Relaxed structures: C2/m AlNbO4(20-1) on Pa-3 SrN2O6(100)

4 cells of AlNbO4(20-1) on 2 of SrN2O6(100), with [010] along [010]; the film is strained by +4.1% and +2.3% in the plane and −2.9% along its normal. The learned potential PET-MAD placed the film on the substrate, for up to three pairs of terminations. DFT then relaxed up to 6 Å on each side of the interface, with the rest of the substrate held and the rest of the film rigid, and the same atoms of each slab alone.

The interface (32 Al, 40 N, 32 Nb, 248 O and 20 Sr atoms), relaxed in r2SCAN+rVV10:
372
Lattice="7.684 0 0 0 15.3681 0 0 0 56" pbc="T T F"
O 5.632 3.276 7.55
O 5.904 7.111 7.547
O 5.632 10.96 7.55
O 5.904 14.795 7.547
O 7.386 2.014 7.783
O 4.137 5.858 7.79
O 7.386 9.698 7.783
O 4.137 13.542 7.79
N 6.281 2.42 8.16
N 5.249 6.259 8.163
N 6.281 10.104 8.16
N 5.249 13.943 8.163
O 5.785 1.939 9.242
O 5.745 5.778 9.245
O 5.785 9.623 9.242
O 5.745 13.462 9.245
Sr 7.615 0.006 9.485
O 2.247 1.552 9.461
Sr 3.914 3.849 9.487
O 1.594 5.395 9.465
Sr 7.615 7.69 9.485
O 2.247 9.237 9.461
Sr 3.914 11.533 9.487
O 1.594 13.079 9.465
N 2.687 1.147 10.563
N 1.154 4.989 10.568
N 2.687 8.831 10.563
N 1.154 12.673 10.568
O 2.175 0.143 11.109
O 3.623 1.745 11.128
O 1.659 3.982 11.11
O 0.217 5.588 11.133
O 2.175 7.827 11.109
O 3.623 9.429 11.128
O 1.659 11.666 11.11
O 0.217 13.272 11.133
O 5.991 0.169 11.595
O 7.496 1.721 11.643
O 5.527 4.004 11.602
O 4.031 5.565 11.642
O 5.991 7.853 11.595
O 7.496 9.405 11.643
O 5.527 11.688 11.602
O 4.031 13.249 11.642
N 6.476 1.189 12.131
N 5.048 5.03 12.132
N 6.476 8.873 12.131
N 5.048 12.714 12.132
O 5.94 1.676 13.149
O 5.586 5.518 13.149
O 5.94 9.36 13.149
O 5.586 13.202 13.149
Sr 3.842 0 13.317
Sr 0 3.842 13.317
Sr 3.842 7.684 13.317
Sr 0 11.526 13.317
O 2.098 2.166 13.486
O 1.744 6.008 13.486
O 2.098 9.85 13.486
O 1.744 13.692 13.486
N 2.646 2.647 14.513
N 1.195 6.489 14.513
N 2.646 10.331 14.513
N 1.195 14.173 14.513
O 3.674 2.098 14.993
O 0.168 5.94 14.993
O 3.674 9.782 14.993
O 0.168 13.624 14.993
O 2.166 3.674 15.061
O 1.676 7.516 15.061
O 2.166 11.358 15.061
O 1.676 15.2 15.061
O 6.008 3.674 15.415
O 5.518 7.516 15.415
O 6.008 11.358 15.415
O 5.518 15.2 15.415
O 7.516 2.098 15.484
O 4.011 5.94 15.484
O 7.516 9.782 15.484
O 4.011 13.624 15.484
N 6.488 2.647 15.964
N 5.037 6.489 15.964
N 6.488 10.331 15.964
N 5.037 14.173 15.964
O 5.94 2.166 16.991
O 5.586 6.008 16.991
O 5.94 9.85 16.991
O 5.586 13.692 16.991
Sr 0 0 17.159
Sr 3.842 3.842 17.159
Sr 0 7.684 17.159
Sr 3.842 11.526 17.159
O 2.098 1.676 17.328
O 1.744 5.518 17.328
O 2.098 9.36 17.328
O 1.744 13.202 17.328
N 2.646 1.196 18.355
N 1.195 5.038 18.355
N 2.646 8.88 18.355
N 1.195 12.722 18.355
O 3.674 1.744 18.835
O 0.168 5.586 18.835
O 3.674 9.428 18.835
O 0.168 13.27 18.835
O 2.166 0.168 18.903
O 1.676 4.011 18.903
O 2.166 7.853 18.903
O 1.676 11.695 18.903
O 6.008 0.168 19.257
O 7.516 1.744 19.326
O 5.518 4.011 19.257
O 4.011 5.586 19.326
O 6.008 7.853 19.257
O 7.516 9.428 19.326
O 5.518 11.695 19.257
O 4.011 13.27 19.326
N 6.488 1.196 19.806
N 5.037 5.038 19.806
N 6.488 8.88 19.806
N 5.037 12.722 19.806
O 5.94 1.676 20.833
O 5.586 5.518 20.833
O 5.94 9.36 20.833
O 5.586 13.202 20.833
Sr 3.842 0 21.001
Sr 0 3.842 21.001
Sr 3.842 7.684 21.001
Sr 0 11.526 21.001
O 2.059 9.798 21.091
O 2.125 2.203 21.243
O 1.771 5.915 21.199
O 1.67 13.849 21.204
N 2.676 10.363 22.017
N 1.192 6.469 22.162
N 2.608 2.61 22.325
N 1.156 14.231 22.282
O 3.717 9.852 22.486
O 2.248 11.442 22.488
O 0.153 5.962 22.644
O 1.649 7.527 22.64
O 0.14 13.652 22.725
O 3.607 2.023 22.813
O 2.104 3.586 22.916
O 1.662 15.185 22.913
O 7.46 9.834 23.107
O 5.994 11.428 23.082
O 7.592 1.962 23.228
O 6.149 3.583 23.228
O 4.045 5.723 23.2
O 5.398 7.415 23.154
O 4.016 13.711 23.194
O 5.558 15.231 23.218
N 6.422 10.358 23.573
N 4.968 6.373 23.719
N 5.027 14.227 23.731
N 6.692 2.607 23.797
O 5.822 9.822 24.526
Sr 3.786 11.524 24.645
Sr 7.612 7.785 24.733
O 2.113 9.369 24.738
O 5.485 6.004 24.805
O 5.502 13.717 24.774
O 6.314 2.268 24.949
O 1.337 12.45 24.896
Sr 3.939 3.59 24.987
O 1.8 6.009 24.95
Sr 0.023 15.283 25.044
O 4.067 0.959 25.539
N 2.883 0.673 25.715
O 2.013 1.632 25.728
N 0.492 12.198 25.778
O 2.467 14.879 25.841
N 1.31 5.418 25.938
N 2.479 9.062 25.907
O 0.1 11.015 25.958
O 1.95 4.395 26.342
O 3.57 9.572 26.318
O 0.276 5.796 26.481
O 0.015 13.099 26.495
O 1.807 8.313 26.604
O 3.962 3.177 27.472
O 7.563 3.019 27.663
O 5.55 10.899 27.655
O 1.823 10.976 27.847
Nb 1.799 3.062 28.173
Nb 7.497 10.837 28.275
Nb 5.71 3.056 28.36
Nb 3.704 10.751 28.414
O 1.89 1.46 29.007
O 7.514 9.193 29.048
O 5.629 1.456 29.167
O 3.731 9.176 29.265
O 1.833 4.369 29.357
O 5.69 4.454 29.46
O 7.46 12.142 29.471
O 3.781 12.167 29.504
O 1.795 7.203 30.001
O 5.653 7.222 30.022
O 3.732 14.916 30.038
O 7.581 14.918 30.008
Al 1.835 0.01 30.218
Al 7.558 7.709 30.209
Al 3.73 7.665 30.264
Al 5.638 15.358 30.264
Al 1.797 5.613 30.954
Al 5.663 5.615 30.967
Al 3.729 13.298 30.976
Al 7.574 13.312 30.966
O 3.725 5.967 31.146
O 7.573 5.981 31.152
O 1.808 13.679 31.157
O 5.657 13.68 31.174
O 5.652 0.928 31.804
O 1.808 0.956 31.759
O 3.725 8.571 31.827
O 7.576 8.624 31.767
O 1.8 3.953 31.872
O 5.648 3.952 31.916
O 3.723 11.635 31.945
O 7.589 11.653 31.932
O 1.808 6.565 32.711
O 5.651 6.572 32.711
O 3.729 14.26 32.722
O 7.575 14.271 32.72
Nb 1.806 2.466 32.891
Nb 5.649 2.457 32.91
Nb 3.73 10.127 32.915
Nb 7.575 10.144 32.901
Nb 3.728 6.697 33.226
Nb 7.573 6.694 33.223
Nb 1.809 14.377 33.228
Nb 5.652 14.379 33.23
O 3.723 2.576 33.41
O 7.574 2.571 33.414
O 1.808 10.243 33.422
O 5.654 10.247 33.416
O 3.729 5.201 34.233
O 7.571 5.201 34.233
O 1.808 12.885 34.233
O 5.65 12.885 34.233
O 1.808 0.554 34.317
O 5.65 0.554 34.317
O 3.729 8.238 34.317
O 7.571 8.238 34.317
O 1.809 3.116 34.928
O 5.651 3.116 34.928
O 3.73 10.8 34.928
O 7.572 10.8 34.928
Al 3.729 3.532 35.078
Al 7.571 3.532 35.078
Al 1.808 11.216 35.078
Al 5.65 11.216 35.078
Al 1.809 1.396 35.951
Al 5.651 1.396 35.951
Al 3.73 9.08 35.951
Al 7.572 9.08 35.951
O 3.73 1.812 36.101
O 7.572 1.812 36.101
O 1.809 9.496 36.101
O 5.651 9.496 36.101
O 3.729 4.374 36.712
O 7.571 4.374 36.712
O 1.808 12.058 36.712
O 5.65 12.058 36.712
O 3.729 7.41 36.795
O 7.571 7.41 36.795
O 1.808 15.094 36.795
O 5.65 15.094 36.795
O 1.808 2.358 37.614
O 5.65 2.358 37.614
O 3.729 10.042 37.614
O 7.571 10.042 37.614
Nb 3.729 5.914 37.803
Nb 7.571 5.914 37.803
Nb 1.808 13.598 37.803
Nb 5.65 13.598 37.803
Nb 3.729 2.49 38.131
Nb 7.571 2.49 38.131
Nb 1.808 10.174 38.131
Nb 5.651 10.174 38.131
O 1.808 6.045 38.32
O 5.65 6.045 38.32
O 3.729 13.729 38.32
O 7.571 13.729 38.32
O 3.729 0.992 39.138
O 7.571 0.992 39.138
O 1.808 8.676 39.138
O 5.65 8.676 39.138
O 3.729 4.029 39.222
O 7.571 4.029 39.222
O 1.808 11.713 39.222
O 5.65 11.713 39.222
O 3.73 6.591 39.834
O 7.572 6.591 39.834
O 1.809 14.275 39.834
O 5.651 14.275 39.834
Al 1.808 7.007 39.984
Al 5.65 7.007 39.984
Al 3.729 14.691 39.984
Al 7.571 14.691 39.984
Al 3.73 4.871 40.856
Al 7.572 4.871 40.856
Al 1.809 12.555 40.856
Al 5.651 12.555 40.856
O 1.809 5.287 41.006
O 5.651 5.287 41.006
O 3.73 12.971 41.006
O 7.572 12.971 41.006
O 3.729 0.165 41.617
O 7.571 0.165 41.617
O 1.808 7.849 41.617
O 5.65 7.849 41.617
O 3.729 3.201 41.7
O 7.571 3.201 41.7
O 1.808 10.885 41.7
O 5.65 10.885 41.7
O 3.73 5.828 42.52
O 7.572 5.828 42.52
O 1.809 13.512 42.52
O 5.651 13.512 42.52
Nb 3.728 1.704 42.701
Nb 7.57 1.704 42.701
Nb 1.807 9.388 42.701
Nb 5.649 9.388 42.701
Nb 1.81 5.929 43.045
Nb 5.652 5.929 43.045
Nb 3.731 13.613 43.045
Nb 7.573 13.613 43.045
O 1.808 1.816 43.217
O 5.65 1.816 43.217
O 3.729 9.5 43.217
O 7.571 9.5 43.217
O 1.809 4.428 44.033
O 5.651 4.428 44.033
O 3.73 12.112 44.033
O 7.572 12.112 44.033
O 1.808 7.459 44.146
O 5.65 7.459 44.146
O 3.729 15.143 44.146
O 7.571 15.143 44.146
O 3.729 2.406 44.794
O 7.571 2.406 44.794
O 1.808 10.09 44.794
O 5.65 10.09 44.794
Al 1.809 2.77 44.98
Al 5.651 2.77 44.98
Al 3.73 10.454 44.98
Al 7.572 10.454 44.98
Al 3.729 0.708 45.694
Al 7.571 0.708 45.694
Al 1.808 8.392 45.694
Al 5.65 8.392 45.694
O 1.808 1.164 45.914
O 5.65 1.164 45.914
O 3.729 8.848 45.914
O 7.571 8.848 45.914
O 1.804 3.952 46.501
O 5.646 3.952 46.501
O 3.725 11.636 46.501
O 7.567 11.636 46.501
O 1.808 6.893 46.788
O 5.65 6.893 46.788
O 3.729 14.577 46.788
O 7.571 14.577 46.788
Nb 1.81 5.314 47.638
Nb 5.652 5.314 47.638
Nb 3.73 12.998 47.638
Nb 7.572 12.998 47.638
O 3.728 5.246 48.304
O 7.57 5.246 48.304
O 1.807 12.93 48.304
O 5.649 12.93 48.304

The strained slab of C2/m AlNbO4(20-1) alone (32 Al, 32 Nb and 128 O atoms), relaxed in r2SCAN+rVV10:
192
Lattice="7.684 0 0 0 15.3681 0 0 0 34.56" pbc="T T F"
O 3.713 3.087 6.963
O 7.555 3.088 6.964
O 1.792 10.772 6.963
O 5.634 10.772 6.963
Nb 1.792 3.025 7.611
Nb 5.634 3.025 7.611
Nb 3.713 10.709 7.611
Nb 7.555 10.709 7.611
O 1.792 1.45 8.468
O 5.634 1.45 8.469
O 3.713 9.134 8.468
O 7.555 9.134 8.468
O 1.791 4.389 8.746
O 5.634 4.389 8.746
O 3.713 12.073 8.746
O 7.554 12.073 8.746
O 1.792 7.17 9.339
O 5.635 7.17 9.339
O 3.714 14.853 9.34
O 7.556 14.854 9.34
Al 3.713 7.63 9.557
Al 7.555 7.63 9.557
Al 1.793 15.314 9.557
Al 5.635 15.314 9.558
Al 1.792 5.556 10.274
Al 5.634 5.557 10.274
Al 3.714 13.24 10.273
Al 7.556 13.24 10.273
O 3.713 5.924 10.467
O 7.555 5.923 10.467
O 1.793 13.608 10.467
O 5.635 13.607 10.467
O 1.793 0.863 11.112
O 5.635 0.863 11.112
O 3.714 8.547 11.112
O 7.556 8.547 11.112
O 1.792 3.892 11.219
O 5.635 3.892 11.219
O 3.714 11.576 11.22
O 7.556 11.576 11.22
O 1.793 6.509 12.03
O 5.635 6.509 12.03
O 3.714 14.193 12.03
O 7.556 14.193 12.03
Nb 1.793 2.397 12.217
Nb 5.635 2.397 12.217
Nb 3.714 10.082 12.217
Nb 7.556 10.082 12.217
Nb 3.714 6.632 12.54
Nb 7.556 6.632 12.54
Nb 1.793 14.316 12.54
Nb 5.635 14.316 12.54
O 3.714 2.509 12.728
O 7.556 2.51 12.728
O 1.793 10.194 12.728
O 5.635 10.194 12.728
O 3.714 5.138 13.546
O 7.556 5.138 13.546
O 1.793 12.822 13.546
O 5.635 12.822 13.546
O 1.793 0.491 13.631
O 5.635 0.491 13.631
O 3.714 8.175 13.631
O 7.556 8.175 13.631
O 1.793 3.053 14.242
O 5.635 3.053 14.242
O 3.715 10.737 14.242
O 7.556 10.737 14.242
Al 3.714 3.469 14.392
Al 7.556 3.469 14.392
Al 1.793 11.153 14.392
Al 5.635 11.153 14.392
Al 1.793 1.333 15.265
Al 5.635 1.333 15.265
Al 3.715 9.017 15.265
Al 7.556 9.017 15.265
O 3.715 1.749 15.414
O 7.557 1.749 15.414
O 1.794 9.433 15.414
O 5.636 9.433 15.414
O 3.714 4.311 16.026
O 7.556 4.311 16.026
O 1.793 11.995 16.026
O 5.635 11.995 16.026
O 3.714 7.347 16.109
O 7.556 7.347 16.109
O 1.793 15.031 16.109
O 5.635 15.031 16.109
O 1.793 2.295 16.928
O 5.635 2.295 16.928
O 3.714 9.979 16.928
O 7.556 9.979 16.928
Nb 3.714 5.851 17.117
Nb 7.556 5.851 17.117
Nb 1.793 13.535 17.117
Nb 5.635 13.535 17.117
Nb 3.714 2.426 17.445
Nb 7.556 2.426 17.445
Nb 1.793 10.11 17.445
Nb 5.635 10.11 17.445
O 1.793 5.982 17.634
O 5.635 5.982 17.634
O 3.714 13.666 17.634
O 7.556 13.666 17.634
O 3.714 0.929 18.452
O 7.556 0.929 18.452
O 3.714 3.966 18.536
O 7.556 3.966 18.536
O 1.793 8.613 18.452
O 5.635 8.613 18.452
O 1.793 11.65 18.536
O 5.635 11.65 18.536
O 3.715 6.528 19.148
O 7.556 6.528 19.148
O 1.793 14.212 19.148
O 5.635 14.212 19.148
Al 1.793 6.944 19.298
Al 5.635 6.944 19.298
Al 3.714 14.628 19.298
Al 7.556 14.628 19.298
Al 3.715 4.808 20.17
Al 7.556 4.808 20.17
Al 1.793 12.492 20.17
Al 5.635 12.492 20.17
O 1.794 5.224 20.32
O 5.636 5.224 20.32
O 3.715 12.908 20.32
O 7.557 12.908 20.32
O 3.714 0.102 20.931
O 7.556 0.102 20.931
O 1.793 7.786 20.931
O 5.635 7.786 20.931
O 3.714 3.138 21.014
O 7.556 3.138 21.014
O 1.793 10.822 21.014
O 5.635 10.822 21.014
O 3.715 5.765 21.834
O 7.557 5.765 21.834
O 1.794 13.449 21.834
O 5.636 13.449 21.834
Nb 3.713 1.641 22.015
Nb 7.555 1.641 22.015
Nb 1.792 9.325 22.015
Nb 5.634 9.325 22.015
Nb 1.795 5.866 22.359
Nb 5.637 5.866 22.359
Nb 3.716 13.55 22.359
Nb 7.558 13.55 22.359
O 1.792 1.753 22.531
O 5.635 1.753 22.531
O 3.713 9.437 22.531
O 7.556 9.437 22.531
O 1.794 4.365 23.347
O 5.636 4.365 23.347
O 3.715 12.049 23.347
O 7.557 12.049 23.347
O 1.793 7.396 23.46
O 5.635 7.396 23.46
O 3.714 15.08 23.46
O 7.556 15.08 23.46
O 3.713 2.343 24.108
O 7.555 2.343 24.108
O 1.792 10.027 24.108
O 5.635 10.027 24.108
Al 1.794 2.707 24.294
Al 5.636 2.707 24.294
Al 3.715 10.391 24.294
Al 7.557 10.391 24.294
Al 3.713 0.645 25.008
Al 7.556 0.645 25.008
Al 1.792 8.329 25.008
Al 5.635 8.329 25.008
O 1.793 1.1 25.228
O 5.635 1.1 25.228
O 3.714 8.784 25.228
O 7.556 8.784 25.228
O 1.788 3.889 25.815
O 5.63 3.889 25.815
O 3.709 11.573 25.815
O 7.551 11.573 25.815
O 1.793 6.83 26.102
O 5.635 6.83 26.102
O 3.714 14.514 26.102
O 7.556 14.514 26.102
Nb 1.794 5.251 26.952
Nb 5.636 5.251 26.952
Nb 3.715 12.935 26.952
Nb 7.557 12.935 26.952
O 3.713 5.183 27.617
O 7.555 5.183 27.617
O 1.792 12.867 27.617
O 5.634 12.867 27.617
